Relaxed surfaces of CoSiBe4 (F-43m)

Miller indices refer to the conventional cell with roughly a = 6.0 Å. A slab's termination, or an adsorbate's site, needn't be the most stable one. Unless it was free, the lattice is the bulk crystal's, which may come from another functional.

A (110) slab with Be2CoSi3 beyond the crystal's formula (18 Be, 5 Co and 7 Si atoms), relaxed in r2SCAN:
30
Lattice="4.1387 0 0 0 5.853 0 0 0 24.3482" pbc="T T F"
Si 0 2.409 6.787
Be 1.028 0.724 7.936
Be 3.11 0.724 7.936
Si 0 4.41 8.1
Co 2.069 2.821 8.243
Be 2.069 5.072 8.955
Be 0 2.145 9.073
Si 2.069 1.412 10.059
Be 1.042 3.66 10.111
Be 3.097 3.66 10.111
Co 0 5.849 10.186
Be 2.069 5.14 11.107
Be 0 2.187 11.154
Be 1.036 0.75 12.174
Be 3.102 0.75 12.174
Co 2.069 2.949 12.174
Si 0 4.387 12.174
Be 0 2.187 13.194
Be 2.069 5.14 13.241
Be 1.042 3.66 14.238
Be 3.097 3.66 14.238
Co 0 5.849 14.162
Si 2.069 1.412 14.289
Be 0 2.145 15.276
Be 2.069 5.072 15.393
Co 2.069 2.821 16.105
Si 0 4.41 16.248
Be 1.028 0.724 16.412
Be 3.11 0.724 16.412
Si 0 2.409 17.562

A (110) slab with CoSi3 beyond the crystal's formula (44 Be, 12 Co and 14 Si atoms), relaxed in r2SCAN:
70
Lattice="5.853 0 0 0 8.2774 0 0 0 28.5054" pbc="T T F"
Si 2.401 0.001 7.889
Be 0.715 1.039 9.007
Be 0.684 3.114 9.032
Be 0.682 5.163 9.033
Be 0.714 7.24 9.006
Si 4.411 4.137 9.108
Si 4.409 0.001 9.178
Co 2.829 1.976 9.312
Co 2.825 6.302 9.312
Be 2.225 4.138 9.901
Be 5.04 2.062 10.009
Be 5.037 6.215 10.006
Be 2.116 0.001 10.164
Si 1.384 2.083 11.081
Be 3.636 3.103 11.126
Be 3.634 5.174 11.125
Si 1.385 6.194 11.081
Be 3.633 1.044 11.176
Co 5.822 4.137 11.239
Be 3.631 7.233 11.175
Co 5.83 0.001 11.255
Be 2.154 4.136 12.145
Be 2.166 0.003 12.22
Be 5.116 2.071 12.165
Be 5.117 6.206 12.156
Si 4.381 0.005 13.216
Be 0.735 1.035 13.233
Co 2.935 2.073 13.247
Be 0.736 3.108 13.209
Si 4.366 4.134 13.187
Be 0.735 5.167 13.203
Co 2.925 6.205 13.242
Be 0.734 7.246 13.226
Be 2.193 4.131 14.226
Be 2.183 0.008 14.254
Be 5.119 2.077 14.279
Be 5.11 6.2 14.251
Co 5.851 0.003 15.264
Be 3.662 1.041 15.302
Si 1.439 2.074 15.319
Be 3.662 3.1 15.296
Co 0.009 4.135 15.259
Be 3.661 5.173 15.273
Si 1.454 6.203 15.29
Be 3.66 7.24 15.279
Be 2.191 0.002 16.349
Be 2.19 4.137 16.341
Be 5.093 6.205 16.286
Be 5.081 2.072 16.36
Co 2.895 2.071 17.266
Be 0.706 5.164 17.329
Co 2.903 6.207 17.25
Be 0.705 7.252 17.33
Si 4.312 0.014 17.424
Be 0.707 1.034 17.38
Be 0.709 3.105 17.38
Si 4.311 4.125 17.425
Be 5.042 6.207 18.341
Be 2.114 4.146 18.496
Be 2.111 8.27 18.5
Be 5.152 2.07 18.605
Co 5.755 4.232 19.193
Co 5.752 8.184 19.194
Si 1.482 6.207 19.327
Si 1.484 2.071 19.398
Be 3.609 1.045 19.473
Be 3.61 3.094 19.473
Be 3.641 5.169 19.499
Be 3.64 7.246 19.499
Si 5.328 6.207 20.616

A (110) slab with Be2CoSi3 beyond the crystal's formula (38 Be, 10 Co and 12 Si atoms), relaxed in r2SCAN:
60
Lattice="7.1684 0 0 2.3895 6.7585 0 0 0 24.3482" pbc="T T F"
Si 1.983 1.402 6.786
Be 6.756 4.777 7.129
Be 7.183 1.28 7.926
Be 5.958 2.961 7.939
Be 4.777 4.63 7.939
Be 3.601 6.345 7.926
Si 3.619 2.559 8.096
Si 8.365 5.915 8.059
Co 8.266 3.342 8.246
Co 5.906 6.68 8.246
Be 5.34 1.228 8.946
Be 2.938 4.626 8.946
Be 1.764 1.247 9.069
Be 6.503 4.598 9.119
Si 7.121 2.492 10.05
Si 4.724 5.883 10.05
Be 3.592 1.264 10.112
Be 2.389 2.965 10.112
Be 8.359 4.638 10.104
Be 7.159 6.335 10.104
Co 4.773 3.375 10.191
Co 9.546 6.75 10.175
Be 1.782 1.26 11.148
Be 5.39 1.273 11.108
Be 2.997 4.658 11.108
Be 6.567 4.643 11.169
Co 3.599 0.016 12.174
Be 7.179 1.277 12.174
Si 3.584 2.534 12.174
Be 5.987 2.963 12.174
Co 1.215 3.387 12.174
Be 4.79 4.657 12.174
Si 8.359 5.911 12.174
Be 3.597 6.343 12.174
Be 1.782 1.26 13.2
Be 5.39 1.273 13.24
Be 6.567 4.643 13.18
Be 2.997 4.658 13.24
Be 3.592 1.264 14.237
Be 2.389 2.965 14.237
Co 4.773 3.375 14.158
Be 8.359 4.638 14.244
Be 7.159 6.335 14.244
Co 9.546 6.75 14.173
Si 7.121 2.492 14.299
Si 4.724 5.883 14.299
Be 6.503 4.598 15.229
Be 1.764 1.247 15.279
Be 5.34 1.228 15.402
Be 2.938 4.626 15.402
Co 8.266 3.342 16.102
Co 5.906 6.68 16.102
Si 3.619 2.559 16.252
Si 8.365 5.915 16.289
Be 7.183 1.28 16.422
Be 5.958 2.961 16.409
Be 4.777 4.63 16.409
Be 3.601 6.345 16.422
Be 6.756 4.777 17.219
Si 1.983 1.402 17.562

A (110) slab with CoSi3 beyond the crystal's formula (20 Be, 6 Co and 8 Si atoms), relaxed in r2SCAN:
34
Lattice="4.1387 0 0 0 5.853 0 0 0 24.3667" pbc="T T F"
Si 0.957 3.871 6.52
Be 3.036 3.613 6.937
Si 2.099 1.284 7.031
Co 0.012 5.82 7.33
Be 0.042 2.136 7.872
Be 2.083 5.086 8.019
Si 4.132 4.347 9.043
Be 1.045 0.747 9.104
Be 3.109 0.751 9.115
Co 2.081 2.938 9.135
Be 0.012 2.245 10.066
Be 2.07 5.124 10.146
Si 2.075 1.471 11.115
Be 1.045 3.686 11.148
Be 3.105 3.686 11.148
Co 0.004 0.02 11.178
Be 0.006 2.197 12.171
Be 2.076 5.123 12.195
Be 1.036 0.76 13.219
Be 3.115 0.759 13.218
Co 2.073 2.947 13.189
Si 0.006 4.398 13.252
Be 0 2.198 14.221
Be 2.081 5.171 14.3
Co 0.012 0.012 15.231
Si 2.062 1.42 15.324
Be 1.04 3.677 15.252
Be 3.114 3.674 15.262
Be 0.013 2.159 16.348
Be 2.111 5.063 16.494
Co 2.081 2.894 17.036
Si 0.029 4.211 17.335
Be 0.966 0.686 17.43
Si 3.027 0.945 17.847

A (110) slab with Si2 beyond the crystal's formula (40 Be, 10 Co and 12 Si atoms), relaxed in r2SCAN:
62
Lattice="5.853 0 0 0 8.2774 0 0 0 26.4361" pbc="T T F"
Si 1.843 6.208 7.229
Be 2.391 4.208 8.027
Be 2.391 8.208 8.027
Be 0.706 5.172 8.931
Be 0.706 7.244 8.931
Be 0.727 1.037 8.977
Be 0.727 3.102 8.977
Si 4.355 0.031 9.126
Si 4.355 4.107 9.126
Co 2.803 2.069 9.284
Co 2.901 6.208 9.345
Be 5.061 2.069 9.999
Be 5.053 6.208 10.022
Be 2.143 4.158 10.1
Be 2.143 8.258 10.1
Be 3.639 1.044 11.148
Si 1.392 2.069 11.09
Be 3.639 3.095 11.148
Si 1.403 6.208 11.107
Co 5.836 4.151 11.212
Be 3.652 5.172 11.178
Be 3.652 7.245 11.178
Co 5.836 8.265 11.212
Be 5.127 2.069 12.145
Be 2.169 4.141 12.198
Be 5.126 6.208 12.176
Be 2.169 8.275 12.198
Si 4.369 0 13.218
Be 0.738 1.035 13.214
Co 2.939 2.069 13.183
Be 0.738 3.104 13.214
Si 4.369 4.139 13.218
Be 0.738 5.174 13.222
Be 0.738 7.242 13.222
Co 2.939 6.208 13.253
Be 2.169 0.002 14.238
Be 2.169 4.136 14.238
Be 5.126 2.069 14.26
Be 5.127 6.208 14.291
Co 5.836 0.013 15.224
Co 5.836 4.126 15.224
Be 3.652 1.033 15.258
Si 1.403 2.069 15.329
Be 3.652 3.106 15.258
Be 3.639 5.183 15.288
Si 1.392 6.208 15.346
Be 3.639 7.233 15.288
Be 2.143 0.02 16.336
Be 2.143 4.119 16.336
Be 5.053 2.069 16.414
Be 5.061 6.208 16.437
Co 2.901 2.069 17.091
Co 2.803 6.208 17.152
Si 4.355 4.17 17.31
Si 4.355 8.246 17.31
Be 0.706 1.033 17.505
Be 0.706 3.106 17.505
Be 0.727 5.175 17.459
Be 0.727 7.241 17.459
Be 2.391 0.069 18.409
Be 2.391 4.069 18.409
Si 1.843 2.069 19.207

A (110) slab (20 Be, 5 Co and 5 Si atoms), relaxed in r2SCAN:
30
Lattice="4.1387 0 0 0 5.853 0 0 0 24.3482" pbc="T T F"
Be 0 2.443 7.114
Be 1.031 0.751 7.922
Be 3.108 0.751 7.922
Si 0 4.416 8.042
Co 2.069 2.838 8.246
Be 2.069 5.073 8.945
Be 0 2.121 9.113
Si 2.069 1.388 10.037
Be 1.039 3.65 10.102
Be 3.099 3.65 10.102
Co 0 5.833 10.189
Be 2.069 5.127 11.11
Be 0 2.185 11.164
Be 1.037 0.741 12.174
Be 3.102 0.741 12.174
Co 2.069 2.941 12.174
Si 0 4.384 12.174
Be 0 2.185 13.184
Be 2.069 5.127 13.238
Be 1.039 3.65 14.246
Be 3.099 3.65 14.246
Co 0 5.833 14.159
Si 2.069 1.388 14.311
Be 0 2.121 15.236
Be 2.069 5.073 15.403
Co 2.069 2.838 16.102
Si 0 4.416 16.306
Be 1.031 0.751 16.426
Be 3.108 0.751 16.426
Be 0 2.443 17.234

A (110) slab with Be2CoSi beyond the crystal's formula (46 Be, 12 Co and 12 Si atoms), relaxed in r2SCAN:
70
Lattice="5.853 0 0 0 8.2774 0 0 0 26.4175" pbc="T T F"
Be 2.418 4.14 7.145
Be 0.717 1.035 7.963
Be 0.745 3.107 7.959
Be 0.745 5.171 7.96
Be 0.717 7.242 7.963
Si 4.399 4.139 8.07
Si 4.44 8.276 8.069
Co 2.854 2.168 8.288
Co 2.855 6.111 8.29
Be 2.248 0 8.863
Be 5.055 2.084 8.957
Be 5.056 6.194 8.96
Be 2.124 4.14 9.147
Si 1.396 2.048 10.03
Si 1.393 6.229 10.03
Be 3.66 1.036 10.089
Be 3.651 3.101 10.133
Be 3.653 5.178 10.135
Be 3.661 7.241 10.091
Co 5.847 0 10.201
Co 5.849 4.139 10.191
Be 2.177 -0.001 11.104
Be 5.14 2.071 11.11
Be 5.14 6.207 11.118
Be 2.197 4.14 11.192
Si 4.383 8.272 12.139
Be 0.755 1.03 12.159
Co 2.94 2.064 12.204
Be 0.753 3.108 12.178
Si 4.396 4.145 12.163
Be 0.756 5.173 12.186
Co 2.952 6.213 12.213
Be 0.758 7.245 12.166
Be 5.124 2.065 13.2
Be 2.198 4.143 13.218
Be 5.139 6.212 13.23
Be 2.212 8.273 13.188
Be 3.682 1.036 14.232
Be 3.68 3.1 14.24
Co 0.013 4.144 14.214
Co 0.026 8.272 14.205
Si 1.47 2.063 14.255
Be 3.682 5.178 14.258
Si 1.457 6.213 14.279
Be 3.684 7.241 14.252
Be 5.123 2.068 15.225
Be 2.213 0.001 15.299
Be 2.213 4.137 15.308
Be 5.104 6.209 15.314
Co 2.922 2.069 16.227
Co 2.92 6.208 16.217
Be 0.726 1.03 16.283
Be 0.724 3.107 16.284
Be 0.733 5.172 16.329
Be 0.735 7.244 16.327
Si 4.322 4.16 16.387
Si 4.319 8.256 16.387
Be 5.05 2.068 17.27
Be 2.13 0.014 17.458
Be 2.128 4.124 17.461
Be 5.175 6.208 17.555
Co 5.782 0.098 18.128
Co 5.78 4.04 18.129
Si 1.472 2.069 18.347
Si 1.513 6.209 18.348
Be 3.672 1.037 18.458
Be 3.671 3.101 18.458
Be 3.644 5.173 18.454
Be 3.644 7.243 18.455
Be 5.345 2.068 19.272

A (110) slab with Be2Si2 beyond the crystal's formula (42 Be, 10 Co and 12 Si atoms), relaxed in r2SCAN:
64
Lattice="7.1684 0 0 2.3895 6.7585 0 0 0 26.4361" pbc="T T F"
Si 4.84 5.957 7.154
Be 2.017 1.274 8.011
Be 2.833 4.538 8
Be 6.652 4.856 8.011
Be 7.197 1.306 8.999
Be 6.019 2.971 8.999
Be 4.764 4.625 9.006
Be 3.559 6.329 9.006
Si 3.553 2.544 9.129
Si 8.362 5.881 9.129
Co 8.349 3.369 9.202
Co 5.93 6.728 9.287
Be 5.348 1.247 9.981
Be 1.778 1.251 10.09
Be 2.962 4.629 10.133
Be 6.551 4.638 10.09
Si 7.122 2.502 11.077
Si 4.758 5.899 11.125
Co 7.159 0.006 11.196
Be 3.589 1.266 11.151
Be 2.375 2.96 11.164
Co 4.782 3.368 11.196
Be 8.361 4.632 11.164
Be 7.169 6.341 11.151
Be 1.775 1.262 12.196
Be 5.39 1.277 12.154
Be 2.982 4.643 12.184
Be 6.561 4.632 12.196
Co 3.611 0.019 13.218
Be 7.179 1.27 13.218
Si 3.592 2.523 13.218
Be 5.98 2.966 13.218
Co 8.362 3.378 13.218
Be 4.793 4.654 13.218
Si 8.355 5.925 13.218
Be 3.596 6.347 13.218
Be 1.775 1.262 14.241
Be 6.561 4.632 14.241
Be 5.39 1.277 14.282
Be 2.982 4.643 14.252
Co 7.159 0.006 15.24
Co 4.782 3.368 15.24
Be 3.589 1.266 15.285
Be 2.375 2.96 15.272
Be 8.361 4.632 15.272
Si 4.758 5.899 15.311
Be 7.169 6.341 15.285
Si 7.122 2.502 15.359
Be 1.778 1.251 16.346
Be 2.962 4.629 16.303
Be 6.551 4.638 16.346
Be 5.348 1.247 16.455
Co 5.93 6.728 17.149
Co 8.349 3.369 17.234
Si 3.553 2.544 17.307
Si 8.362 5.881 17.307
Be 7.197 1.306 17.437
Be 6.019 2.971 17.437
Be 4.764 4.625 17.431
Be 3.559 6.329 17.431
Be 2.017 1.274 18.425
Be 2.833 4.538 18.436
Be 6.652 4.856 18.425
Si 4.84 5.957 19.282
